Relaxed structures: ScTa2Ga4

Films of ScTa2Ga4 with (101) faces were cut to different thicknesses. Each has the bulk's composition, and bare surfaces. Indices refer to the conventional cell of the ordered crystal (I4/mmm). The in-plane lattice was held at the bulk's, and all atoms relaxed.

ScTa2Ga4 (I4/mmm), relaxed in PBEsol (GPAW):
{"group": "I4/mmm", "cell": {"a": 6.592, "c": 5.479}, "sites": [["Ga", "8h", 0.1998, 0.1998, 0.5], ["Sc", "2a", 0, 0, 0], ["Ta", "4d", 0, 0.5, 0.25]]}

The (101) surface of ScTa2Ga4 (I4/mmm), 4.2 Å film, relaxed in r2SCAN (VASP):
7
Lattice="5.4186 -0.001 0 -1.3918 5.2368 0 0 0 15.5302" pbc="T T F"
Ga 1.576 0.456 6.549
Ga 3.99 3.595 6.549
Ta 4.302 0.858 6.664
Sc 1.39 3.097 7.765
Ta 5.289 0.098 8.866
Ga 2.596 0.501 8.981
Ga 4.209 2.598 8.981

The (101) surface of ScTa2Ga4 (I4/mmm), 4.2 Å film, relaxed in PBEsol (GPAW):
7
Lattice="5.407 -0.0001 0 -1.388 5.2258 0 0 0 15.5302" pbc="T T F"
Ga 1.584 0.469 6.538
Ga 3.972 3.574 6.538
Ta 4.289 0.86 6.677
Sc 1.388 3.091 7.765
Ta 5.281 0.096 8.854
Ga 2.579 0.487 8.992
Ga 4.21 2.608 8.992

The (101) surface of ScTa2Ga4 (I4/mmm), 8.4 Å film, relaxed in r2SCAN (VASP):
14
Lattice="5.4186 -0.001 0 -1.3918 5.2368 0 0 0 19.7439" pbc="T T F"
Ga 1.582 0.445 6.493
Ga 4.002 3.592 6.493
Ta 4.221 0.92 6.675
Sc 1.388 3.099 7.574
Ta -1.343 5.199 8.828
Ga 2.764 0.344 8.963
Ga 4.404 2.476 8.963
Ga 1.159 1.579 10.781
Ga 2.798 3.711 10.781
Ta 0.096 4.093 10.916
Sc 4.175 0.956 12.17
Ta 1.342 3.134 13.069
Ga 1.56 0.462 13.251
Ga 3.98 3.609 13.251

The (101) surface of ScTa2Ga4 (I4/mmm), 8.4 Å film, relaxed in PBEsol (GPAW):
14
Lattice="5.407 -0.0001 0 -1.388 5.2258 0 0 0 19.7439" pbc="T T F"
Ga 1.579 0.469 6.5
Ga 3.971 3.579 6.5
Ta 4.217 0.915 6.693
Sc 1.383 3.095 7.621
Ta -1.337 5.186 8.833
Ga 2.763 0.341 8.972
Ga 4.398 2.468 8.972
Ga 1.153 1.579 10.772
Ga 2.789 3.706 10.772
Ta 0.093 4.087 10.911
Sc 4.168 0.952 12.123
Ta 1.334 3.132 13.051
Ga 1.58 0.468 13.244
Ga 3.972 3.578 13.244

The (101) surface of ScTa2Ga4 (I4/mmm), 12.6 Å film, relaxed in r2SCAN (VASP):
21
Lattice="5.4186 -0.001 0 -1.3918 5.2368 0 0 0 23.9577" pbc="T T F"
Ga 1.597 0.432 6.494
Ga 4.019 3.581 6.494
Ta 4.225 0.917 6.657
Sc 1.408 3.083 7.629
Ta -1.336 5.194 8.824
Ga 2.772 0.351 8.964
Ga 4.399 2.467 8.964
Ga 1.196 1.596 10.708
Ga 2.791 3.671 10.708
Ta 0.074 4.11 10.932
Sc 4.172 0.957 11.979
Ta 1.461 3.043 13.026
Ga 1.731 0.32 13.25
Ga 4.162 3.481 13.25
Ga 0.154 1.565 14.994
Ga 2.554 4.685 14.994
Ta 2.87 1.959 15.134
Sc 0.126 4.069 16.329
Ta 4.12 0.998 17.3
Ga 1.329 1.484 17.463
Ga 2.934 3.57 17.463

The (101) surface of ScTa2Ga4 (I4/mmm), 12.6 Å film, relaxed in PBEsol (GPAW):
21
Lattice="5.407 -0.0001 0 -1.388 5.2258 0 0 0 23.9577" pbc="T T F"
Ga 1.588 0.459 6.496
Ga 3.983 3.573 6.496
Ta 4.222 0.911 6.681
Sc 1.4 3.082 7.66
Ta -1.329 5.181 8.832
Ga 2.77 0.343 8.973
Ga 4.398 2.46 8.973
Ga 1.182 1.589 10.719
Ga 2.786 3.675 10.719
Ta 0.076 4.1 10.929
Sc 4.164 0.956 11.979
Ta 1.456 3.038 13.029
Ga 1.738 0.323 13.238
Ga 4.153 3.462 13.238
Ga 0.15 1.569 14.985
Ga 2.541 4.678 14.985
Ta 2.862 1.957 15.126
Sc 0.132 4.057 16.298
Ta 4.105 1.001 17.276
Ga 1.333 1.453 17.462
Ga 2.956 3.565 17.462
